Relaxed surfaces of CaZn2 (P63/mmc)

Miller indices refer to the conventional cell with roughly a = 5.6 Å, c = 8.7 Å. A slab's termination, or an adsorbate's site, needn't be the most stable one. Unless it was free, the lattice is the bulk crystal's, which may come from another functional.

A (0001) slab (8 Ca and 16 Zn atoms), relaxed in RPBE:
24
Lattice="5.6979 0 0 0 9.869 0 0 0 24.0834" pbc="T T F"
Zn 0 0.05 7.858
Ca 2.849 1.525 7.946
Ca 0 6.698 8.026
Zn 0 1.926 9.702
Zn 1.46 4.169 9.75
Zn 4.238 4.169 9.75
Zn 2.849 6.498 9.775
Zn 1.537 8.93 9.768
Zn 4.161 8.93 9.768
Ca 2.849 1.643 11.395
Ca 0 6.585 11.435
Zn 0 0.046 11.818
Zn 2.849 4.889 12.266
Ca 2.849 8.219 12.649
Ca 0 3.292 12.689
Zn 1.389 0.765 14.334
Zn 4.309 0.765 14.334
Zn 1.312 5.874 14.316
Zn 4.386 5.874 14.316
Zn 0 8.306 14.309
Zn 2.849 3.008 14.382
Ca 0 3.409 16.138
Ca 2.849 8.105 16.057
Zn 2.849 4.885 16.225

A (0001) slab with Cl added as an adsorbate (16 Ca, 1 Cl and 32 Zn atoms), relaxed in RPBE with the first 26 atoms held:
49
Lattice="5.6979 9.869 0 -5.6979 9.869 0 0 0 24.0834" pbc="T T F"
Zn 0 0.05 6.608
Zn 0 9.919 6.608
Ca -2.849 11.394 6.696
Ca 2.849 11.394 6.696
Ca 0 6.698 6.776
Ca 0 16.567 6.776
Zn 0 1.926 8.452
Zn -1.46 4.169 8.5
Zn 1.46 4.169 8.5
Zn -2.849 6.498 8.525
Zn 2.849 6.498 8.525
Zn -4.161 8.93 8.518
Zn -1.537 8.93 8.518
Zn 1.537 8.93 8.518
Zn 4.161 8.93 8.518
Zn 0 11.795 8.452
Zn -1.46 14.038 8.5
Zn 1.46 14.038 8.5
Ca -2.849 11.512 10.145
Ca 2.849 11.512 10.145
Ca 0 6.585 10.185
Ca 0 16.454 10.185
Zn 0 0.046 10.568
Zn 0 9.915 10.568
Zn -2.849 14.758 11.016
Zn 2.849 14.758 11.016
Ca 0 3.275 11.44
Ca 0 13.197 11.449
Ca -2.885 8.218 11.478
Ca 2.888 8.218 11.462
Zn 0.011 8.356 12.751
Zn -1.292 5.842 12.989
Zn 1.3 5.849 12.991
Zn -1.365 10.665 13.044
Zn 1.376 10.671 13.038
Zn -2.828 12.859 13.127
Zn 2.83 12.871 13.124
Zn -1.306 15.791 13.116
Zn 1.304 15.79 13.116
Zn -0.007 18.199 13.117
Zn 4.307 10.649 13.158
Zn -4.325 10.652 13.151
Ca 0 3.51 14.892
Ca 0.004 13.237 14.904
Zn -2.848 14.761 14.907
Zn 2.854 14.771 14.911
Ca 2.141 8.076 15.037
Ca -2.05 8.058 15.07
Cl 0.052 8.474 16.767

A (0001) slab with Cl added as an adsorbate (16 Ca, 1 Cl and 32 Zn atoms), relaxed in RPBE with the first 26 atoms held:
49
Lattice="5.6979 9.869 0 -5.6979 9.869 0 0 0 24.0834" pbc="T T F"
Zn 0 0.05 6.608
Zn 0 9.919 6.608
Ca -2.849 11.394 6.696
Ca 2.849 11.394 6.696
Ca 0 6.698 6.776
Ca 0 16.567 6.776
Zn 0 1.926 8.452
Zn -1.46 4.169 8.5
Zn 1.46 4.169 8.5
Zn -2.849 6.498 8.525
Zn 2.849 6.498 8.525
Zn -4.161 8.93 8.518
Zn -1.537 8.93 8.518
Zn 1.537 8.93 8.518
Zn 4.161 8.93 8.518
Zn 0 11.795 8.452
Zn -1.46 14.038 8.5
Zn 1.46 14.038 8.5
Ca -2.849 11.512 10.145
Ca 2.849 11.512 10.145
Ca 0 6.585 10.185
Ca 0 16.454 10.185
Zn 0 0.046 10.568
Zn 0 9.915 10.568
Zn -2.849 14.758 11.016
Zn 2.849 14.758 11.016
Ca 0.037 3.225 11.484
Ca -2.99 8.192 11.521
Ca 2.959 8.217 11.526
Ca -0.001 13.18 11.909
Zn -1.22 10.281 12.781
Zn -5.515 9.841 13.144
Zn 1.243 10.375 13.057
Zn 3.717 10.987 13.139
Zn -1.284 5.814 13.234
Zn 1.31 5.811 13.246
Zn 0.033 8.033 13.187
Zn 3.076 13.431 13.213
Zn 1.735 15.578 13.349
Zn -3.455 11.129 13.353
Zn -2.983 13.491 13.374
Zn -1.686 15.603 13.382
Zn 0.023 17.316 13.585
Ca -0.014 2.945 14.879
Ca 2.929 8.466 14.928
Ca -2.855 8.41 14.985
Zn 2.135 11.87 15.053
Ca -1.041 11.827 15.37
Cl -1.956 9.909 17.064

A (0001) slab (16 Ca and 32 Zn atoms), relaxed in RPBE with the first 26 atoms held:
48
Lattice="5.6979 9.869 0 -5.6979 9.869 0 0 0 24.0834" pbc="T T F"
Zn 0 0.05 6.608
Zn 0 9.919 6.608
Ca -2.849 11.394 6.696
Ca 2.849 11.394 6.696
Ca 0 6.698 6.776
Ca 0 16.567 6.776
Zn 0 1.926 8.452
Zn -1.46 4.169 8.5
Zn 1.46 4.169 8.5
Zn -2.849 6.498 8.525
Zn 2.849 6.498 8.525
Zn -4.161 8.93 8.518
Zn -1.537 8.93 8.518
Zn 1.537 8.93 8.518
Zn 4.161 8.93 8.518
Zn 0 11.795 8.452
Zn -1.46 14.038 8.5
Zn 1.46 14.038 8.5
Ca -2.849 11.512 10.145
Ca 2.849 11.512 10.145
Ca 0 6.585 10.185
Ca 0 16.454 10.185
Zn 0 0.046 10.568
Zn 0 9.915 10.568
Zn -2.849 14.758 11.016
Zn 2.849 14.758 11.016
Ca 0 3.296 11.437
Ca -2.848 8.22 11.381
Ca 2.849 8.22 11.38
Ca 0 13.164 11.437
Zn -1.307 5.881 13.042
Zn 1.308 5.882 13.04
Zn 0.003 8.311 13.024
Zn -1.307 15.749 13.039
Zn 1.309 15.75 13.039
Zn 0.003 18.179 13.021
Zn -4.314 10.637 13.09
Zn -1.382 10.637 13.089
Zn 1.383 10.638 13.092
Zn 4.317 10.637 13.087
Zn -2.848 12.87 13.13
Zn 2.849 12.869 13.131
Ca -2.848 8.105 14.777
Ca 2.856 8.105 14.777
Ca 0.001 3.43 14.874
Ca 0 13.299 14.873
Zn -2.849 14.765 14.938
Zn 2.849 14.764 14.938

A (0001) slab with OH added as an adsorbate (16 Ca, 1 H, 1 O and 32 Zn atoms), relaxed in RPBE with the first 26 atoms held:
50
Lattice="5.6979 9.869 0 -5.6979 9.869 0 0 0 24.0834" pbc="T T F"
Zn 0 0.05 6.608
Zn 0 9.919 6.608
Ca -2.849 11.394 6.696
Ca 2.849 11.394 6.696
Ca 0 6.698 6.776
Ca 0 16.567 6.776
Zn 0 1.926 8.452
Zn -1.46 4.169 8.5
Zn 1.46 4.169 8.5
Zn -2.849 6.498 8.525
Zn 2.849 6.498 8.525
Zn -4.161 8.93 8.518
Zn -1.537 8.93 8.518
Zn 1.537 8.93 8.518
Zn 4.161 8.93 8.518
Zn 0 11.795 8.452
Zn -1.46 14.038 8.5
Zn 1.46 14.038 8.5
Ca -2.849 11.512 10.145
Ca 2.849 11.512 10.145
Ca 0 6.585 10.185
Ca 0 16.454 10.185
Zn 0 0.046 10.568
Zn 0 9.915 10.568
Zn -2.849 14.758 11.016
Zn 2.849 14.758 11.016
Ca 0.009 3.314 11.411
Ca 2.881 8.199 11.393
Ca -0.004 13.185 11.424
Ca -2.837 8.219 11.678
Zn 0.15 8.465 12.78
Zn -1.386 5.666 12.998
Zn -4.475 10.711 13.007
Zn -0.079 18.209 13.009
Zn 1.211 5.986 13.072
Zn -1.228 10.71 13.07
Zn 4.235 10.703 13.141
Zn 1.494 10.758 13.093
Zn -2.83 12.796 13.119
Zn 1.354 15.634 13.121
Zn -1.252 15.783 13.087
Zn 2.837 12.996 13.15
Zn 2.797 4.885 14.827
Ca -0.01 3.386 14.893
Ca -0.006 13.303 14.9
Ca 2.769 8.194 14.969
Zn -2.778 4.936 15.151
Ca -0.666 7.363 15.474
O 1.132 8.18 16.523
H 1.263 8.241 17.48
